Relaxed point defects in WFe3Al2 (Cmmm)

Each is one defect in a periodic cell, named by the atoms that it adds and removes. Nearby atoms may have rearranged, and its site needn't be the most stable one. Unless it was free, the lattice is the bulk crystal's, which may come from another functional.

One W vacancy (Al24Fe36W11, net moment 5.6 μB), relaxed in r2SCAN:
71
Lattice="-6.1285 -6.0565 5.8748 -6.1285 6.0565 5.8748 -6.1285 6.0565 -5.8748" pbc="T T T"
W -6.139 6.063 -3.001
Al -8.195 4.026 -2.936
Al -4.073 4.025 -2.932
Fe -8.174 1.994 -1.471
Fe -4.114 1.981 -1.472
Fe -10.211 4.088 -1.466
Fe -6.135 4.089 -1.49
Fe -8.164 6.05 -1.469
Fe -10.208 8.032 -1.469
Al -2.022 1.946 -0.061
W -8.172 0.008 -0.005
Al -10.233 2.013 0.003
Al -6.133 2.043 0.001
Al -8.171 4.019 0
Al -4.098 4.022 0
W -10.209 6.051 0.003
W -6.139 6.051 0.006
Al -12.255 8.046 0.003
Fe -12.275 1.986 1.448
Fe -12.277 10.137 1.386
Fe -10.21 0.002 1.482
Fe -6.116 -0.004 1.451
Fe -2.079 0.002 1.496
Fe -8.173 1.989 1.472
Fe -4.081 1.995 1.457
Fe -10.211 4.075 1.473
Fe -6.144 4.082 1.487
Fe -8.176 6.046 1.466
Fe -12.236 6.051 1.486
Fe -10.208 8.047 1.469
Al -6.129 -2.029 2.935
W -8.18 0.004 2.93
W -4.082 0.002 2.925
Al -14.296 2.034 2.937
Al -10.232 2.031 2.937
Al -6.126 2.026 2.927
Al -12.263 4.017 2.928
Al -4.076 4.025 2.925
W -14.307 6.061 2.938
Al -12.259 8.088 2.93
Al -8.187 4.059 2.973
W -10.17 6.059 2.972
W -6.188 6.064 3.037
Al -8.179 8.051 2.977
Fe -6.109 -4.049 4.4
Fe -8.176 -1.998 4.41
Fe -10.219 -0.007 4.408
Fe -6.139 -0.006 4.408
Fe -12.263 1.965 4.397
Fe -8.175 2.005 4.41
Fe -14.294 4.073 4.402
Fe -10.253 4.087 4.403
Fe -16.348 6.056 4.403
Fe -12.264 6.057 4.402
Fe -6.094 4.057 4.456
Al -8.219 4.115 5.807
W -10.188 6.069 5.839
Fe -6.173 6.058 5.827
Al -6.132 -2.028 5.878
W -8.184 -0.003 5.876
Al -14.298 2.027 5.871
Al -10.228 2.025 5.873
Al -16.301 4.045 5.88
Al -12.262 4.019 5.87
Fe -8.178 -1.978 7.33
Fe -8.176 1.991 7.331
Fe -14.291 4.071 7.35
Fe -10.222 4.069 7.332
Fe -10.256 -0.008 7.368
Fe -12.272 1.972 7.359
Al -10.223 2.029 8.809

One Fe vacancy (Al24Fe35W12, net moment 2.2 μB), relaxed in r2SCAN:
71
Lattice="-6.1285 -6.0565 5.8748 -6.1285 6.0565 5.8748 -6.1285 6.0565 -5.8748" pbc="T T T"
Al -8.169 4.019 -2.936
Al -4.088 4.019 -2.936
Fe -8.173 1.98 -1.465
Fe -4.084 1.98 -1.465
Fe -10.222 4.068 -1.456
Fe -6.128 4.115 -1.488
Fe -8.178 6.063 -1.477
Fe -10.212 8.036 -1.472
W -12.257 0.027 0.032
W -8.17 -0.001 0
W -4.087 -0.001 0
Al -10.229 2.025 0.018
Al -6.128 2.043 -0.003
Al -12.257 4.005 0.01
Al -8.161 4.026 -0.008
Al -4.096 4.026 -0.008
W -10.21 6.061 -0.001
Al -10.217 10.076 -0.002
Fe -10.24 -0.012 1.469
Fe -6.128 0 1.469
Fe -2.017 -0.012 1.469
Fe -8.188 1.976 1.469
Fe -4.069 1.976 1.469
Fe -10.19 4.102 1.469
Fe -6.128 4.082 1.469
Fe -12.257 6.042 1.469
Fe -8.156 6.072 1.469
Fe -10.213 8.033 1.469
Fe -12.257 10.126 1.469
Al -6.128 -2.033 2.937
W -12.257 0.027 2.906
W -8.17 -0.001 2.937
W -4.087 -0.001 2.937
Al -14.285 2.025 2.92
Al -10.229 2.025 2.92
Al -6.128 2.043 2.941
Al -12.257 4.005 2.927
Al -8.161 4.026 2.945
Al -4.096 4.026 2.945
W -14.304 6.061 2.938
W -10.21 6.061 2.938
Al -12.257 8.096 2.942
Fe -6.128 -4.093 4.412
Fe -8.163 -1.988 4.418
Fe -10.207 0.007 4.398
Fe -6.128 -0.005 4.402
Fe -12.257 1.963 4.4
Fe -8.173 1.98 4.403
Fe -14.292 4.068 4.394
Fe -10.222 4.068 4.394
Fe -6.128 4.115 4.426
Fe -16.336 6.063 4.414
Fe -12.257 6.052 4.41
Fe -8.178 6.063 4.414
Al -8.157 -4.031 5.893
W -12.257 0.005 5.871
W -8.175 0.004 5.874
Al -14.307 2.037 5.877
Al -10.207 2.037 5.877
Al -6.128 2.04 5.87
Al -12.257 4.024 5.875
Al -8.169 4.019 5.873
Fe -8.195 -1.955 7.344
Fe -10.229 0.016 7.344
Fe -12.257 1.985 7.344
Fe -8.172 1.976 7.344
Fe -14.296 4.083 7.344
Fe -10.218 4.083 7.344
W -12.257 0.005 8.816
Al -14.307 2.037 8.81
Al -10.207 2.037 8.81

One Al vacancy (Al23Fe36W12, net moment 2.5 μB), relaxed in r2SCAN:
71
Lattice="-6.1285 -6.0565 5.8748 -6.1285 6.0565 5.8748 -6.1285 6.0565 -5.8748" pbc="T T T"
Al -8.175 4.016 -2.937
Al -4.088 4.018 -2.938
W -6.128 6.054 -2.936
Fe -8.175 1.938 -1.489
Fe -4.078 1.984 -1.454
Fe -10.232 4.057 -1.454
Fe -6.129 4.074 -1.465
Fe -8.172 6.05 -1.466
Fe -10.206 8.044 -1.479
Al -10.217 2.019 -0.01
Al -6.14 2.022 -0.005
Al -8.173 4.012 -0.003
W -10.21 6.054 0.002
W -6.133 6.058 0
Al -10.216 10.076 0.004
Fe -10.208 -0.018 1.474
Fe -6.144 -0.01 1.467
Fe -2.041 0.006 1.471
Fe -4.117 1.946 1.472
Fe -12.225 1.976 1.453
Fe -8.175 1.968 1.473
Fe -10.24 4.065 1.461
Fe -6.118 4.078 1.471
Fe -8.172 6.044 1.464
Fe -12.283 6.053 1.466
Fe -10.213 8.028 1.468
Fe -12.259 10.132 1.47
Al -6.128 -2.04 2.937
W -8.175 -0.013 2.945
W -4.091 -0.009 2.941
Al -14.295 2.047 2.932
Al -6.139 2.024 2.942
Al -12.29 4.026 2.912
Al -8.174 4.014 2.947
W -14.306 6.02 2.914
W -10.212 6.049 2.94
W -6.133 6.054 2.937
Al -12.258 8.084 2.943
Al -10.214 2.019 2.957
Fe -6.133 -4.069 4.417
Fe -8.158 -1.985 4.431
Fe -10.223 -0.016 4.42
Fe -6.127 -0.011 4.419
Fe -8.174 1.939 4.432
Fe -12.267 1.987 4.396
Fe -14.306 4.088 4.406
Fe -10.218 4.073 4.403
Fe -6.127 4.073 4.405
Fe -16.355 6.044 4.398
Fe -12.254 6.054 4.407
Fe -8.171 6.051 4.41
Al -8.155 -3.996 5.899
Al -10.199 -2.032 5.904
Fe -6.139 -2.01 5.886
W -8.173 -0.045 5.911
Al -14.297 2.031 5.875
Al -10.22 2.03 5.876
Al -6.13 2.029 5.876
Al -12.256 4.017 5.876
Al -8.177 4.016 5.873
W -14.303 6.043 5.874
W -10.218 6.048 5.876
W -6.129 6.055 5.874
Fe -10.198 0.006 7.343
Fe -12.262 1.975 7.342
Fe -8.175 1.98 7.342
Fe -14.302 4.068 7.347
Fe -10.215 4.078 7.344
Al -10.19 -2.03 8.789
Al -14.297 2.022 8.807
Al -10.221 2.026 8.804
